Relaxed surfaces of ScP2Zr (P4/nmm)

Miller indices refer to the conventional cell with roughly a = 3.7 Å, c = 10.6 Å. A slab's termination, or an adsorbate's site, needn't be the most stable one. Unless it was free, the lattice is the bulk crystal's, which may come from another functional.

A (110) slab (16 P, 8 Sc and 8 Zr atoms), relaxed in RPBE:
32
Lattice="5.3304 0 0 0 10.6786 0 0 0 22.9956" pbc="T T F"
P 0 1.35 7.382
P 2.665 4.012 7.392
P 0 6.666 7.392
P 2.665 9.329 7.382
Sc 2.665 1.334 7.62
Sc 0 9.345 7.62
Zr 0 3.998 7.71
Zr 2.665 6.681 7.71
Sc 0 1.321 10.154
P 2.665 1.34 10.185
P 0 3.975 10.196
Zr 2.665 4.029 10.196
Zr 0 6.649 10.196
P 2.665 6.703 10.196
P 0 9.339 10.185
Sc 2.665 9.357 10.154
P 0 1.34 12.811
Sc 2.665 1.321 12.842
Zr 0 4.029 12.799
P 2.665 3.975 12.799
Zr 2.665 6.649 12.799
P 0 6.703 12.799
P 2.665 9.339 12.811
Sc 0 9.357 12.842
Zr 2.665 3.998 15.286
Zr 0 6.681 15.286
Sc 0 1.334 15.376
Sc 2.665 9.345 15.376
P 2.665 1.35 15.613
P 0 4.012 15.603
P 2.665 6.666 15.603
P 0 9.329 15.613

A (110) slab with H added as an adsorbate (1 H, 32 P, 16 Sc and 16 Zr atoms), relaxed in RPBE with the first 32 atoms held:
65
Lattice="10.6609 0 0 0 10.6786 0 0 0 22.9956" pbc="T T F"
P 0 1.35 6.132
P 5.33 1.35 6.132
P 2.665 4.012 6.142
P 7.996 4.012 6.142
P 0 6.666 6.142
P 5.33 6.666 6.142
P 2.665 9.329 6.132
P 7.996 9.329 6.132
Sc 2.665 1.334 6.37
Sc 7.996 1.334 6.37
Sc 0 9.345 6.37
Sc 5.33 9.345 6.37
Zr 0 3.998 6.46
Zr 5.33 3.998 6.46
Zr 2.665 6.681 6.46
Zr 7.996 6.681 6.46
Sc 0 1.321 8.904
P 2.665 1.34 8.935
Sc 5.33 1.321 8.904
P 7.996 1.34 8.935
P 0 3.975 8.946
Zr 2.665 4.029 8.946
P 5.33 3.975 8.946
Zr 7.996 4.029 8.946
Zr 0 6.649 8.946
Zr 5.33 6.649 8.946
P 2.665 6.703 8.946
P 7.996 6.703 8.946
P 0 9.339 8.935
P 5.33 9.339 8.935
Sc 2.665 9.357 8.904
Sc 7.996 9.357 8.904
P 5.329 6.695 11.548
P 0 1.338 11.558
Sc 2.661 1.318 11.595
P 5.33 1.338 11.566
Sc 8 1.317 11.595
Zr -0.001 4.034 11.568
P 2.664 3.983 11.557
Zr 5.33 4.018 11.555
P 7.996 3.983 11.556
Zr 2.629 6.664 11.565
Zr 8.031 6.664 11.564
P 10.659 6.693 11.586
Sc -0.001 9.341 11.606
P 2.664 9.341 11.572
P 7.997 9.341 11.572
Sc 5.33 9.358 11.596
Zr 7.998 3.995 14.05
Zr 5.329 6.681 14.036
Sc -0.001 1.33 14.123
Sc 5.33 1.33 14.132
Zr 2.662 3.995 14.05
Sc 2.663 9.352 14.144
Sc 7.997 9.352 14.144
P -0.001 3.991 14.33
P 5.33 4.01 14.342
P 2.688 6.667 14.347
P 7.972 6.667 14.348
Zr 10.66 6.693 14.258
P 2.666 1.353 14.367
P 7.993 1.353 14.367
P 5.33 9.328 14.365
P 0 9.363 14.365
H 0.001 6.546 16.151

A (110) slab with H added as an adsorbate (1 H, 32 P, 16 Sc and 16 Zr atoms), relaxed in RPBE with the first 32 atoms held:
65
Lattice="10.6609 0 0 0 10.6786 0 0 0 22.9956" pbc="T T F"
P 0 1.35 6.132
P 5.33 1.35 6.132
P 2.665 4.012 6.142
P 7.996 4.012 6.142
P 0 6.666 6.142
P 5.33 6.666 6.142
P 2.665 9.329 6.132
P 7.996 9.329 6.132
Sc 2.665 1.334 6.37
Sc 7.996 1.334 6.37
Sc 0 9.345 6.37
Sc 5.33 9.345 6.37
Zr 0 3.998 6.46
Zr 5.33 3.998 6.46
Zr 2.665 6.681 6.46
Zr 7.996 6.681 6.46
Sc 0 1.321 8.904
P 2.665 1.34 8.935
Sc 5.33 1.321 8.904
P 7.996 1.34 8.935
P 0 3.975 8.946
Zr 2.665 4.029 8.946
P 5.33 3.975 8.946
Zr 7.996 4.029 8.946
Zr 0 6.649 8.946
Zr 5.33 6.649 8.946
P 2.665 6.703 8.946
P 7.996 6.703 8.946
P 0 9.339 8.935
P 5.33 9.339 8.935
Sc 2.665 9.357 8.904
Sc 7.996 9.357 8.904
P 2.667 3.982 11.549
P 7.994 3.982 11.549
P 0 6.708 11.55
Sc 0 9.363 11.51
P 0 1.332 11.567
Sc 2.668 1.321 11.594
P 5.331 1.339 11.562
Sc 7.994 1.321 11.594
Zr 0 4.04 11.561
Zr 5.331 4.02 11.557
Zr 2.666 6.657 11.561
P 5.33 6.698 11.551
Zr 7.994 6.657 11.561
P 2.653 9.342 11.572
P 8.007 9.342 11.571
Sc 5.331 9.36 11.587
Zr 2.683 4.004 14.033
Zr 7.979 4.003 14.033
Zr 0.001 6.595 14.028
Zr 5.331 6.668 14.037
Sc 5.332 1.34 14.125
Sc 0.002 1.401 14.12
Sc 2.727 9.348 14.121
Sc 7.935 9.348 14.12
P 2.665 1.349 14.371
P 7.999 1.349 14.37
P 0.001 4.002 14.353
P 5.331 4.007 14.355
P 2.667 6.667 14.363
P 7.996 6.666 14.363
P 5.331 9.33 14.376
P 0.003 9.315 14.577
H 10.65 9.473 16.008

A (110) slab with CO added as an adsorbate (1 C, 1 O, 32 P, 16 Sc and 16 Zr atoms), relaxed in RPBE with the first 32 atoms held:
66
Lattice="10.6609 0 0 0 10.6786 0 0 0 22.9956" pbc="T T F"
P 0 1.35 6.132
P 5.33 1.35 6.132
P 2.665 4.012 6.142
P 7.996 4.012 6.142
P 0 6.666 6.142
P 5.33 6.666 6.142
P 2.665 9.329 6.132
P 7.996 9.329 6.132
Sc 2.665 1.334 6.37
Sc 7.996 1.334 6.37
Sc 0 9.345 6.37
Sc 5.33 9.345 6.37
Zr 0 3.998 6.46
Zr 5.33 3.998 6.46
Zr 2.665 6.681 6.46
Zr 7.996 6.681 6.46
Sc 0 1.321 8.904
P 2.665 1.34 8.935
Sc 5.33 1.321 8.904
P 7.996 1.34 8.935
P 0 3.975 8.946
Zr 2.665 4.029 8.946
P 5.33 3.975 8.946
Zr 7.996 4.029 8.946
Zr 0 6.649 8.946
Zr 5.33 6.649 8.946
P 2.665 6.703 8.946
P 7.996 6.703 8.946
P 0 9.339 8.935
P 5.33 9.339 8.935
Sc 2.665 9.357 8.904
Sc 7.996 9.357 8.904
P 2.665 3.98 11.53
P 0.001 1.338 11.567
Sc 2.665 1.337 11.608
P 5.33 1.338 11.567
Sc 7.996 1.319 11.592
Zr 0.033 4.018 11.576
Zr 5.297 4.018 11.576
P 7.996 3.984 11.554
Zr 2.665 6.636 11.574
P 0 6.694 11.552
P 5.33 6.694 11.552
Zr 7.996 6.661 11.554
P 2.665 9.337 11.561
P 7.996 9.341 11.562
Sc 0.004 9.358 11.593
Sc 5.327 9.358 11.593
Zr 7.996 3.996 14.041
Zr 5.337 6.686 14.038
Zr 10.655 6.686 14.038
Sc 5.336 1.319 14.129
Sc 10.656 1.319 14.129
Zr 2.665 3.998 14.113
Sc 2.665 9.346 14.123
Sc 7.996 9.348 14.125
P 5.35 4.012 14.349
P 10.642 4.012 14.349
P 2.665 6.679 14.348
P 7.996 6.669 14.347
P 2.665 1.323 14.367
P 7.996 1.346 14.366
P 5.333 9.326 14.366
P 10.658 9.326 14.366
C 2.665 3.965 16.455
O 2.665 3.943 17.604

A (110) slab with CO added as an adsorbate (1 C, 1 O, 32 P, 16 Sc and 16 Zr atoms), relaxed in RPBE with the first 32 atoms held:
66
Lattice="10.6609 0 0 0 10.6786 0 0 0 22.9956" pbc="T T F"
P 0 1.35 6.132
P 5.33 1.35 6.132
P 2.665 4.012 6.142
P 7.996 4.012 6.142
P 0 6.666 6.142
P 5.33 6.666 6.142
P 2.665 9.329 6.132
P 7.996 9.329 6.132
Sc 2.665 1.334 6.37
Sc 7.996 1.334 6.37
Sc 0 9.345 6.37
Sc 5.33 9.345 6.37
Zr 0 3.998 6.46
Zr 5.33 3.998 6.46
Zr 2.665 6.681 6.46
Zr 7.996 6.681 6.46
Sc 0 1.321 8.904
P 2.665 1.34 8.935
Sc 5.33 1.321 8.904
P 7.996 1.34 8.935
P 0 3.975 8.946
Zr 2.665 4.029 8.946
P 5.33 3.975 8.946
Zr 7.996 4.029 8.946
Zr 0 6.649 8.946
Zr 5.33 6.649 8.946
P 2.665 6.703 8.946
P 7.996 6.703 8.946
P 0 9.339 8.935
P 5.33 9.339 8.935
Sc 2.665 9.357 8.904
Sc 7.996 9.357 8.904
P 0 1.336 11.555
Sc 2.658 1.317 11.599
P 5.331 1.34 11.563
Sc 8.003 1.317 11.599
Zr 0 4.003 11.564
P 2.665 3.979 11.551
Zr 5.331 4.021 11.556
P 7.996 3.979 11.551
P 0 6.694 11.552
Zr 2.665 6.655 11.557
P 5.331 6.698 11.551
Zr 7.996 6.655 11.557
P 2.665 9.339 11.564
P 7.996 9.339 11.564
Sc 0 9.371 11.601
Sc 5.331 9.363 11.594
Zr 2.671 4.003 14.037
Zr 7.99 4.003 14.037
Zr 0 6.678 14.039
Zr 5.331 6.68 14.037
Sc 5.331 1.332 14.127
Sc 2.67 9.342 14.126
Sc 7.991 9.343 14.126
Sc 0 1.331 14.183
P 5.331 4.012 14.35
P 2.667 6.669 14.349
P 7.994 6.669 14.349
P 2.678 1.352 14.367
P 7.984 1.352 14.367
P 0 4.018 14.351
P 0 9.312 14.365
P 5.331 9.326 14.365
C 0.012 1.311 16.565
O 0.019 1.297 17.71

A (001) slab (4 P, 2 Sc and 2 Zr atoms), relaxed in RPBE:
8
Lattice="3.7692 0 0 0 3.7692 0 0 0 23.0667" pbc="T T F"
P 0.942 0.942 7.404
Zr 2.827 2.827 7.741
Sc 0.942 0.942 10.201
P 2.827 2.827 10.239
P 0.942 0.942 12.827
Sc 2.827 2.827 12.866
Zr 0.942 0.942 15.326
P 2.827 2.827 15.663

A (001) slab with H added as an adsorbate (1 H, 16 P, 8 Sc and 8 Zr atoms), relaxed in RPBE with the first 16 atoms held:
33
Lattice="7.5384 0 0 0 7.5384 0 0 0 23.0667" pbc="T T F"
P 0.942 0.942 6.154
P 4.711 0.942 6.154
P 0.942 4.711 6.154
P 4.711 4.711 6.154
Zr 2.827 2.827 6.491
Zr 6.596 2.827 6.491
Zr 2.827 6.596 6.491
Zr 6.596 6.596 6.491
Sc 0.942 0.942 8.951
Sc 4.711 0.942 8.951
P 2.827 2.827 8.989
P 6.596 2.827 8.989
Sc 0.942 4.711 8.951
Sc 4.711 4.711 8.951
P 2.827 6.596 8.989
P 6.596 6.596 8.989
P 0.943 0.943 11.595
P 4.712 0.943 11.592
Sc 2.81 2.81 11.62
Sc 6.613 2.811 11.618
P 0.943 4.712 11.592
P 4.712 4.712 11.57
Sc 2.811 6.613 11.618
Sc 6.613 6.613 11.618
Zr 4.712 0.944 14.097
Zr 0.944 4.712 14.097
Zr 4.711 4.711 14.062
Zr 0.944 0.944 14.277
P 2.845 2.845 14.407
P 6.58 2.845 14.406
P 2.845 6.58 14.406
P 6.58 6.58 14.407
H 0.94 0.94 16.175

A (001) slab with CO added as an adsorbate (1 C, 1 O, 16 P, 8 Sc and 8 Zr atoms), relaxed in RPBE with the first 16 atoms held:
34
Lattice="7.5384 0 0 0 7.5384 0 0 0 23.0667" pbc="T T F"
P 0.942 0.942 6.154
P 4.711 0.942 6.154
P 0.942 4.711 6.154
P 4.711 4.711 6.154
Zr 2.827 2.827 6.491
Zr 6.596 2.827 6.491
Zr 2.827 6.596 6.491
Zr 6.596 6.596 6.491
Sc 0.942 0.942 8.951
Sc 4.711 0.942 8.951
P 2.827 2.827 8.989
P 6.596 2.827 8.989
Sc 0.942 4.711 8.951
Sc 4.711 4.711 8.951
P 2.827 6.596 8.989
P 6.596 6.596 8.989
P 0.942 0.944 11.546
P 4.711 0.943 11.575
Sc 2.811 2.812 11.623
Sc 6.612 2.812 11.623
P 0.942 4.713 11.575
P 4.711 4.713 11.573
Sc 2.811 6.613 11.623
Sc 6.612 6.613 11.623
Zr 0.942 0.943 14.145
Zr 4.711 0.944 14.07
Zr 0.942 4.712 14.07
Zr 4.711 4.712 14.069
P 2.838 2.839 14.419
P 6.585 2.839 14.419
P 2.838 6.586 14.418
P 6.585 6.586 14.418
C 0.94 0.931 16.493
O 0.938 0.92 17.643
